Relaxed surfaces of CsTa14W16Nb4S4 (P4/mmm)

Miller indices refer to the conventional cell with roughly a = 4.6 Å, c = 33.6 Å. A slab's termination, or an adsorbate's site, needn't be the most stable one. Unless it was free, the lattice is the bulk crystal's, which may come from another functional.

A (210) slab (5 Cs, 20 Nb, 20 S, 70 Ta and 80 W atoms), relaxed in r2SCAN with the first 78 atoms held:
195
Lattice="10.2405 0 0 0 33.6047 0 0 0 25.5965" pbc="T T F"
Ta 6.144 0 11.262
W 1.024 1.613 11.262
Ta 6.144 3.202 11.262
W 1.024 4.855 11.262
W 6.144 6.362 11.262
Ta 1.024 8.017 11.262
W 6.144 9.639 11.262
Ta 1.024 11.174 11.262
Nb 6.144 12.929 11.262
S 1.024 14.027 11.262
Cs 6.144 16.802 11.262
S 1.024 19.578 11.262
Nb 6.144 20.676 11.262
Ta 1.024 22.431 11.262
W 6.144 23.966 11.262
Ta 1.024 25.588 11.262
W 6.144 27.242 11.262
W 1.024 28.749 11.262
Ta 6.144 30.403 11.262
W 1.024 31.991 11.262
Ta 9.216 0 12.286
W 4.096 1.613 12.286
Ta 9.216 3.202 12.286
W 4.096 4.855 12.286
W 9.216 6.362 12.286
Ta 4.096 8.017 12.286
W 9.216 9.639 12.286
Ta 4.096 11.174 12.286
Nb 9.216 12.973 12.286
S 4.096 14.027 12.286
S 4.096 19.578 12.286
Nb 9.216 20.632 12.286
Ta 4.096 22.431 12.286
W 9.216 23.966 12.286
Ta 4.096 25.588 12.286
W 9.216 27.243 12.286
W 4.096 28.749 12.286
Ta 9.216 30.403 12.286
W 4.096 31.991 12.286
Ta 2.048 0 13.31
W 7.168 1.613 13.31
Ta 2.048 3.202 13.31
W 7.168 4.855 13.31
W 2.048 6.362 13.31
Ta 7.168 8.017 13.31
W 2.048 9.639 13.31
Ta 7.168 11.174 13.31
Nb 2.048 12.929 13.31
S 7.168 14.027 13.31
Cs 2.048 16.802 13.31
S 7.168 19.578 13.31
Nb 2.048 20.676 13.31
Ta 7.168 22.431 13.31
W 2.048 23.966 13.31
Ta 7.168 25.588 13.31
W 2.048 27.242 13.31
W 7.168 28.749 13.31
Ta 2.048 30.403 13.31
W 7.168 31.991 13.31
Ta 5.12 0 14.334
W 0 1.613 14.334
Ta 5.12 3.202 14.334
W 0 4.855 14.334
W 5.12 6.362 14.334
Ta 0 8.017 14.334
W 5.12 9.639 14.334
Ta 0 11.174 14.334
Nb 5.12 12.973 14.334
S 0 14.027 14.334
S 0 19.578 14.334
Nb 5.12 20.632 14.334
Ta 0 22.431 14.334
W 5.12 23.966 14.334
Ta 0 25.588 14.334
W 5.12 27.243 14.334
W 0 28.749 14.334
Ta 5.12 30.403 14.334
W 0 31.991 14.334
S 1.925 13.374 7.865
S 1.925 20.231 7.865
Nb 7.293 12.281 8.218
Nb 7.293 21.323 8.218
Ta 2.054 7.896 8.345
W 7.222 9.579 8.314
Ta 2.026 10.925 8.283
Cs 1.303 16.802 8.266
Ta 2.026 22.68 8.283
W 7.222 24.025 8.314
Ta 2.054 25.709 8.345
Ta 7.101 0 8.355
W 2.11 1.495 8.385
Ta 7.087 3.201 8.366
W 1.962 4.897 8.436
W 7.101 6.298 8.411
W 7.101 27.307 8.411
W 1.962 28.707 8.436
Ta 7.087 30.404 8.366
W 2.11 32.11 8.385
S 5.177 13.573 8.974
S 5.177 20.032 8.974
Ta 0.064 0 9.244
W 5.149 1.608 9.198
Ta 0.068 3.164 9.193
Ta 5.162 7.952 9.174
W 0.037 9.565 9.191
Ta 5.114 10.997 9.199
Nb 0 12.679 9.207
Nb 0 20.925 9.207
Ta 5.114 22.608 9.199
W 0.037 24.04 9.191
Ta 5.162 25.653 9.174
Ta 0.068 30.441 9.193
W 5.149 31.996 9.198
W 5.19 4.867 9.266
W 0.059 6.315 9.279
W 0.059 27.29 9.279
W 5.19 28.738 9.266
Nb 3.091 12.86 10.129
S 8.212 13.8 10.078
S 8.212 19.804 10.078
Nb 3.091 20.745 10.129
W 8.189 1.612 10.2
Ta 3.08 3.186 10.234
W 8.204 4.834 10.237
Ta 8.199 7.992 10.249
W 3.077 9.547 10.238
W 3.077 24.058 10.238
Ta 8.199 25.613 10.249
W 8.204 28.771 10.237
Ta 3.08 30.418 10.234
W 8.189 31.993 10.2
Ta 3.09 0 10.278
W 3.084 6.347 10.251
Ta 8.201 11.093 10.294
Ta 8.201 22.512 10.294
W 3.084 27.258 10.251
Ta 8.174 0 15.318
W 8.182 6.351 15.348
Ta 3.067 7.996 15.35
Ta 3.065 11.098 15.305
Ta 3.065 22.507 15.305
Ta 3.067 25.609 15.35
W 8.182 27.254 15.348
W 3.075 1.612 15.397
Ta 8.184 3.188 15.363
W 3.06 4.834 15.359
W 8.188 9.557 15.359
W 8.188 24.048 15.359
W 3.06 28.77 15.359
Ta 8.184 30.417 15.363
W 3.075 31.993 15.397
Nb 8.166 12.861 15.465
S 3.047 13.84 15.507
S 3.047 19.765 15.507
Nb 8.166 20.744 15.465
W 6.073 4.872 16.33
W 0.965 6.315 16.317
W 0.965 27.29 16.317
W 6.073 28.733 16.33
Ta 0.961 0 16.352
W 6.116 1.609 16.397
Ta 0.956 3.165 16.405
Ta 6.106 7.961 16.421
W 0.984 9.572 16.401
Ta 6.147 11.015 16.394
Nb 1.027 12.707 16.397
Nb 1.027 20.898 16.397
Ta 6.147 22.59 16.394
W 0.984 24.033 16.401
Ta 6.106 25.644 16.421
Ta 0.956 30.44 16.405
W 6.116 31.996 16.397
S 6.085 13.605 16.645
S 6.085 20 16.645
Cs 9.078 16.802 16.789
Cs 4.466 16.802 17.124
Ta 4.164 0 17.241
W 9.155 1.494 17.21
Ta 4.179 3.203 17.228
W 9.3 4.901 17.16
W 4.161 6.303 17.184
Ta 9.22 7.907 17.249
Ta 9.22 25.698 17.249
W 4.161 27.302 17.184
W 9.3 28.704 17.16
Ta 4.179 30.402 17.228
W 9.155 32.111 17.21
W 4.064 9.591 17.276
Ta 9.25 10.947 17.307
Ta 9.25 22.658 17.307
W 4.064 24.014 17.276
Nb 3.953 12.301 17.374
Nb 3.953 21.304 17.374
S 9.331 13.406 17.717
S 9.331 20.198 17.717

A (111) slab (4 Cs, 16 Nb, 16 S, 56 Ta and 64 W atoms), relaxed in r2SCAN with the first 57 atoms held:
156
Lattice="6.4767 0 0 3.2383 33.7604 0 0 0 29.0611" pbc="T T F"
Ta 1.619 7.203 12.337
Ta 4.858 7.203 12.337
W 3.238 23.234 12.255
W 6.477 23.234 12.255
Ta 1.619 10.346 12.64
Ta 4.858 10.346 12.64
W 3.238 26.496 12.57
W 6.477 26.495 12.57
S 1.619 13.186 12.914
S 4.858 13.186 12.914
Ta 3.238 29.641 12.873
Ta 6.477 29.641 12.873
Ta 3.238 32.829 13.18
Ta 6.477 32.829 13.18
S 4.858 18.711 13.446
S 8.096 18.711 13.446
Ta 3.238 2.255 13.487
Ta 6.477 2.255 13.487
Ta 4.858 21.551 13.72
Ta 8.096 21.551 13.72
W 3.238 5.401 13.79
W 6.477 5.401 13.79
Ta 4.858 24.693 14.023
Ta 8.096 24.693 14.023
W 3.238 8.662 14.104
W 6.477 8.663 14.104
W 4.858 27.84 14.326
W 8.096 27.84 14.326
Nb 3.238 11.937 14.42
Nb 6.477 11.981 14.424
W 4.858 31.067 14.637
W 8.096 31.067 14.637
Cs 3.238 15.793 14.792
W 1.619 0.519 14.946
W 4.858 0.519 14.946
Nb 3.238 19.649 15.163
Nb 6.477 19.605 15.159
W 1.619 3.746 15.257
W 4.858 3.746 15.257
W 3.238 22.924 15.479
W 6.477 22.923 15.479
Ta 1.619 6.893 15.561
Ta 4.858 6.893 15.561
W 3.238 26.185 15.793
W 6.477 26.186 15.793
Ta 1.619 10.035 15.863
Ta 4.858 10.035 15.863
S 1.619 12.875 16.137
S 4.858 12.875 16.137
Ta 3.238 29.331 16.096
Ta 6.477 29.331 16.096
Ta 3.238 32.518 16.403
Ta 6.477 32.518 16.403
Ta 3.238 1.945 16.71
Ta 6.477 1.945 16.71
S 4.858 18.4 16.669
S 8.096 18.4 16.669
W 4.856 31.965 8.308
W 8.098 31.965 8.308
Cs 3.238 15.947 8.357
W 1.621 0.765 8.567
W 4.856 0.765 8.567
Nb 3.238 20.85 8.666
Nb 6.477 20.85 8.667
W 1.62 4.565 9.009
W 4.856 4.565 9.009
Ta 1.621 7.303 9.133
Ta 4.856 7.303 9.133
W 3.238 23.401 9.086
W 6.477 23.399 9.081
S 1.615 12.966 9.366
S 4.862 12.966 9.366
Ta 1.619 10.414 9.522
Ta 4.858 10.414 9.522
Ta 6.477 30.039 9.548
W 3.238 26.909 9.619
W 6.477 26.968 9.605
Ta 3.238 30.042 9.552
S 4.861 19.24 9.94
S 8.092 19.24 9.94
Ta 3.238 33.114 10.109
Ta 6.477 33.112 10.109
Ta 3.238 2.552 10.158
Ta 6.477 2.553 10.158
Ta 4.856 21.871 10.546
Ta 8.098 21.871 10.546
W 3.238 5.704 10.645
W 6.477 5.704 10.644
Ta 4.86 25.016 10.774
Ta 8.093 25.016 10.774
W 3.238 8.884 10.856
W 6.477 8.883 10.855
Nb 3.238 12.208 11.084
Nb 6.477 12.18 11.073
W 4.855 28.203 11.098
W 8.098 28.203 11.098
W 4.857 31.329 11.403
W 8.097 31.329 11.403
Cs 6.477 16.087 11.494
W 1.62 0.879 11.722
W 4.857 0.879 11.722
Nb 3.238 19.871 11.85
Nb 6.477 19.914 11.859
W 1.618 4.036 12.048
W 4.858 4.036 12.048
W 3.238 5.102 16.991
W 6.477 5.102 16.99
Ta 4.858 21.232 16.96
Ta 8.095 21.232 16.96
Ta 4.857 24.377 17.187
Ta 8.096 24.377 17.187
W 3.238 8.287 17.295
W 6.477 8.288 17.294
W 4.858 27.55 17.511
W 8.095 27.55 17.511
Nb 3.238 11.673 17.724
Nb 6.477 11.668 17.722
W 4.858 30.735 17.94
W 8.096 30.735 17.94
W 1.619 0.223 18.225
W 4.857 0.223 18.225
W 1.619 3.413 18.404
W 4.857 3.413 18.404
Nb 3.238 19.411 18.48
Nb 6.477 19.431 18.477
W 3.238 22.724 18.723
W 6.477 22.727 18.72
Ta 1.619 6.532 18.823
Ta 4.858 6.532 18.823
W 3.238 25.878 18.895
W 6.477 25.877 18.897
Ta 1.619 9.656 18.995
Ta 4.857 9.656 18.995
Ta 3.238 28.96 19.34
Ta 6.477 28.958 19.34
Ta 3.238 32.238 19.441
Ta 6.477 32.238 19.441
S 1.617 12.238 19.658
S 4.859 12.238 19.658
Ta 3.238 1.779 19.866
Ta 6.477 1.772 19.866
W 3.238 4.531 20.048
W 6.477 4.525 20.047
Cs 6.477 15.545 20.093
Ta 4.864 21.259 20.108
Ta 8.089 21.259 20.108
S 4.859 18.772 20.243
S 8.094 18.772 20.243
Ta 4.854 24.337 20.443
Ta 8.099 24.337 20.443
W 3.238 8.105 20.468
W 6.477 8.105 20.467
W 4.857 27.042 20.549
W 8.096 27.042 20.549
Nb 3.238 10.627 20.902
Nb 6.477 10.624 20.904

A (210) slab (5 Cs, 20 Nb, 20 S, 70 Ta and 80 W atoms), relaxed in r2SCAN with the first 58 atoms held:
195
Lattice="10.2405 0 0 0 33.6047 0 0 0 26.6205" pbc="T T F"
Ta 3.072 0 12.286
W 8.192 1.613 12.286
Ta 3.072 3.202 12.286
W 8.192 4.855 12.286
W 3.072 6.362 12.286
Ta 8.192 8.017 12.286
W 3.072 9.639 12.286
Ta 8.192 11.174 12.286
Nb 3.072 12.973 12.286
S 8.192 14.027 12.286
S 8.192 19.578 12.286
Nb 3.072 20.632 12.286
Ta 8.192 22.431 12.286
W 3.072 23.966 12.286
Ta 8.192 25.588 12.286
W 3.072 27.243 12.286
W 8.192 28.749 12.286
Ta 3.072 30.403 12.286
W 8.192 31.991 12.286
Ta 6.144 0 13.31
W 1.024 1.613 13.31
Ta 6.144 3.202 13.31
W 1.024 4.855 13.31
W 6.144 6.362 13.31
Ta 1.024 8.017 13.31
W 6.144 9.639 13.31
Ta 1.024 11.174 13.31
Nb 6.144 12.929 13.31
S 1.024 14.027 13.31
Cs 6.144 16.802 13.31
S 1.024 19.578 13.31
Nb 6.144 20.676 13.31
Ta 1.024 22.431 13.31
W 6.144 23.966 13.31
Ta 1.024 25.588 13.31
W 6.144 27.242 13.31
W 1.024 28.749 13.31
Ta 6.144 30.403 13.31
W 1.024 31.991 13.31
Ta 9.216 0 14.334
W 4.096 1.613 14.334
Ta 9.216 3.202 14.334
W 4.096 4.855 14.334
W 9.216 6.362 14.334
Ta 4.096 8.017 14.334
W 9.216 9.639 14.334
Ta 4.096 11.174 14.334
Nb 9.216 12.973 14.334
S 4.096 14.027 14.334
S 4.096 19.578 14.334
Nb 9.216 20.632 14.334
Ta 4.096 22.431 14.334
W 9.216 23.966 14.334
Ta 4.096 25.588 14.334
W 9.216 27.243 14.334
W 4.096 28.749 14.334
Ta 9.216 30.403 14.334
W 4.096 31.991 14.334
Nb 1.168 12.139 8.143
Nb 1.168 21.466 8.143
W 1.162 9.49 8.341
W 1.162 24.114 8.341
Ta 0.942 0 8.383
Ta 0.958 3.216 8.389
W 0.863 6.372 8.433
W 0.863 27.233 8.433
Ta 0.958 30.389 8.389
S 9.163 13.421 8.81
S 9.163 20.184 8.81
W 9.283 1.614 9.225
W 3.932 9.819 9.244
Ta 9.221 10.915 9.216
Nb 4.107 12.416 9.182
Nb 4.107 21.188 9.182
Ta 9.221 22.69 9.216
W 3.932 23.786 9.244
W 9.283 31.99 9.225
W 9.268 4.853 9.308
Ta 9.174 7.914 9.261
Cs 4.025 16.802 9.343
Ta 9.174 25.691 9.261
W 9.268 28.752 9.308
Ta 4.06 0 9.395
Ta 4.017 3.306 9.356
Ta 4.017 30.299 9.356
W 4.291 6.19 9.454
W 4.291 27.415 9.454
S 2.07 13.796 9.975
Cs 9.624 16.802 9.979
S 2.07 19.809 9.975
Ta 7.249 0 10.233
W 2.048 1.617 10.237
Ta 7.223 3.175 10.203
W 7.134 9.563 10.214
Nb 7.223 12.695 10.209
Nb 7.223 20.91 10.209
W 7.134 24.042 10.214
Ta 7.223 30.43 10.203
W 2.048 31.988 10.237
W 2.031 4.859 10.273
W 7.185 6.294 10.267
Ta 2.047 7.977 10.28
Ta 2.001 11.12 10.345
Ta 2.001 22.485 10.345
Ta 2.047 25.628 10.28
W 7.185 27.311 10.267
W 2.031 28.746 10.273
S 5.168 13.82 11.079
S 5.168 19.784 11.079
W 5.137 1.625 11.211
Ta 5.129 7.992 11.243
Nb 10.226 12.922 11.165
Nb 10.226 20.682 11.165
Ta 5.129 25.613 11.243
W 5.137 31.98 11.211
Ta 0.004 0 11.289
Ta -0.001 3.184 11.296
W 5.147 4.818 11.311
W 10.222 6.361 11.309
W 10.22 9.562 11.28
Ta 5.119 11.127 11.269
Ta 5.119 22.477 11.269
W 10.22 24.043 11.28
W 10.222 27.244 11.309
W 5.147 28.787 11.311
Ta -0.001 30.42 11.296
Ta 2.022 0 15.326
W 7.191 4.816 15.311
W 2.025 6.37 15.302
Ta 7.181 7.981 15.333
Ta 7.181 25.624 15.333
W 2.025 27.235 15.302
W 7.191 28.788 15.311
W 7.198 1.627 15.351
Ta 2.043 3.193 15.404
W 2.054 9.566 15.383
Ta 7.168 11.134 15.365
Nb 2.037 12.856 15.43
S 7.145 13.95 15.414
S 7.145 19.654 15.414
Nb 2.037 20.749 15.43
Ta 7.168 22.471 15.365
W 2.054 24.038 15.383
Ta 2.043 30.412 15.404
W 7.198 31.978 15.351
Cs 1.232 16.802 15.849
Ta 5.191 0 16.223
W 5.129 6.308 16.332
W 5.129 27.297 16.332
W 0.05 1.607 16.436
Ta 5.12 3.183 16.364
W 10.222 4.817 16.37
Ta 10.208 7.927 16.425
W 5.135 9.515 16.358
Ta 10.22 10.965 16.411
Ta 10.22 22.64 16.411
W 5.135 24.089 16.358
Ta 10.208 25.677 16.425
W 10.222 28.788 16.37
Ta 5.12 30.421 16.364
W 0.05 31.998 16.436
Nb 5.071 12.852 16.498
Nb 5.071 20.753 16.498
S 10.222 13.523 16.605
S 10.222 20.081 16.605
W 2.925 5.057 17.184
W 2.925 28.548 17.184
Ta 8.191 0 17.334
W 8.145 6.254 17.311
Ta 3.107 7.845 17.338
Ta 3.2 10.987 17.315
Ta 3.2 22.618 17.315
Ta 3.107 25.76 17.338
W 8.145 27.351 17.311
W 3.198 1.305 17.361
Ta 8.181 3.141 17.376
W 8.137 9.438 17.397
Nb 8.077 12.628 17.362
Nb 8.077 20.977 17.362
W 8.137 24.167 17.397
Ta 8.181 30.464 17.376
W 3.198 32.299 17.361
S 3.015 13.485 17.66
S 3.015 20.12 17.66
W 5.97 1.467 18.205
W 6.288 4.797 18.167
W 6.288 28.808 18.167
W 5.97 32.137 18.205
Ta 6.088 7.83 18.267
Ta 6.229 10.846 18.344
Ta 6.229 22.759 18.344
Ta 6.088 25.774 18.267
S 6.213 13.297 18.806
S 6.213 20.308 18.806
Cs 5.306 16.802 18.877

A (113) slab (4 Cs, 16 Nb, 16 S, 56 Ta and 64 W atoms), relaxed in r2SCAN with the first 58 atoms held:
156
Lattice="6.4767 0 0 3.2383 34.9808 0 0 0 28.6447" pbc="T T F"
W 3.238 21.224 12.227
W 6.477 21.224 12.227
Nb 3.238 9.722 12.273
Nb 6.477 9.764 12.285
Ta 1.619 4.554 12.464
Ta 4.858 4.554 12.464
S 1.619 16.559 12.564
S 4.858 16.559 12.564
Ta 3.238 34.459 12.682
Ta 6.477 34.459 12.682
W 4.858 29.384 12.9
W 8.096 29.384 12.9
W 3.238 24.373 13.137
W 6.477 24.372 13.137
Ta 1.619 7.587 13.341
Ta 4.858 7.587 13.341
Cs 3.238 13.443 13.348
Ta 4.858 19.3 13.356
Ta 8.096 19.3 13.356
W 3.238 2.514 13.56
W 6.477 2.515 13.56
W 4.858 32.484 13.796
W 8.096 32.484 13.796
Ta 3.238 27.408 14.015
Ta 6.477 27.408 14.015
S 1.619 10.327 14.133
S 4.858 10.327 14.133
Ta 4.858 22.333 14.233
Ta 8.096 22.333 14.233
Nb 6.477 17.122 14.412
Nb 3.238 17.164 14.424
W 3.238 5.662 14.47
W 6.477 5.662 14.47
W 1.619 0.617 14.697
W 4.858 0.617 14.697
Ta 3.238 30.484 14.904
Ta 6.477 30.484 14.904
W 4.858 25.37 15.111
W 8.096 25.37 15.111
W 3.238 20.325 15.338
W 6.477 20.325 15.338
Nb 6.477 8.823 15.384
Nb 3.238 8.865 15.396
Ta 1.619 3.654 15.575
Ta 4.858 3.654 15.575
S 1.619 15.66 15.675
S 4.858 15.66 15.675
Ta 3.238 33.56 15.793
Ta 6.477 33.56 15.793
W 4.858 28.484 16.011
W 8.096 28.484 16.011
W 3.238 23.473 16.248
W 6.477 23.473 16.248
Ta 1.619 6.687 16.452
Ta 4.858 6.687 16.452
Cs 6.477 12.544 16.459
Ta 4.858 18.4 16.467
Ta 8.096 18.4 16.467
Nb 3.238 19.655 8.27
Nb 6.477 19.668 8.272
W 3.238 7.393 8.365
W 6.477 7.393 8.366
W 1.62 2.385 8.749
W 4.856 2.385 8.749
Nb 3.238 9.934 8.904
Nb 6.477 9.929 8.904
Ta 3.238 32.157 8.867
Ta 6.477 32.155 8.867
S 4.863 17.827 9.213
S 8.091 17.827 9.213
W 3.238 22.081 9.154
W 6.477 22.096 9.159
W 4.858 27.034 9.163
W 8.096 27.034 9.163
Ta 1.618 5.394 9.32
Ta 4.859 5.394 9.32
Ta 3.238 0.382 9.582
Ta 6.477 0.382 9.582
Cs 6.477 14.311 9.656
W 4.857 30.294 9.792
W 8.096 30.294 9.792
W 3.238 25.286 10.055
W 6.477 25.285 10.055
Ta 1.618 8.333 10.297
Ta 4.858 8.333 10.297
Ta 4.856 20.245 10.303
Ta 8.097 20.245 10.303
W 3.238 3.394 10.478
W 6.477 3.394 10.478
S 1.622 11.001 10.637
S 4.855 11.001 10.637
W 4.858 33.35 10.646
W 8.096 33.35 10.646
Ta 3.238 28.295 10.904
Ta 6.477 28.295 10.904
Ta 4.857 23.239 11.124
Ta 8.096 23.239 11.124
Nb 3.238 18.029 11.207
Nb 6.477 18.052 11.217
W 3.238 6.472 11.368
W 6.477 6.472 11.367
W 1.619 1.481 11.623
W 4.857 1.481 11.623
Ta 3.238 31.371 11.821
Ta 6.477 31.371 11.821
W 4.857 26.26 12.035
W 8.096 26.26 12.035
W 3.238 1.617 16.642
W 6.477 1.618 16.642
W 4.857 31.589 16.93
W 8.096 31.589 16.93
Ta 3.238 26.531 17.1
Ta 6.477 26.531 17.099
S 1.615 9.3 17.3
S 4.861 9.3 17.3
Ta 4.858 21.471 17.311
Ta 8.095 21.471 17.311
W 3.238 4.692 17.587
W 6.477 4.694 17.587
Nb 3.238 16.275 17.68
Nb 6.477 16.297 17.693
W 4.858 34.665 17.772
W 8.096 34.665 17.772
Ta 3.238 29.58 18.017
Ta 6.477 29.58 18.016
W 4.858 24.529 18.211
W 8.096 24.529 18.211
W 3.238 19.548 18.468
W 6.477 19.548 18.469
Ta 1.619 2.635 18.699
Ta 4.857 2.635 18.699
Nb 3.238 7.791 18.665
Nb 6.477 7.826 18.684
Ta 3.238 32.586 18.965
Ta 6.477 32.587 18.963
W 4.856 27.553 19.138
W 8.097 27.553 19.138
S 1.618 15.217 19.223
S 4.858 15.217 19.223
W 3.238 22.63 19.308
W 6.477 22.629 19.309
Ta 1.619 5.686 19.381
Ta 4.858 5.686 19.381
W 3.238 0.64 19.513
W 6.477 0.647 19.512
Ta 4.856 17.736 19.47
Ta 8.098 17.736 19.47
W 4.86 30.664 19.816
W 8.093 30.664 19.816
Ta 3.238 25.691 20.058
Ta 6.477 25.695 20.057
Ta 4.858 20.8 20.318
Ta 8.096 20.8 20.318
S 1.624 7.951 20.534
S 4.852 7.951 20.534
Cs 3.238 11.163 20.498
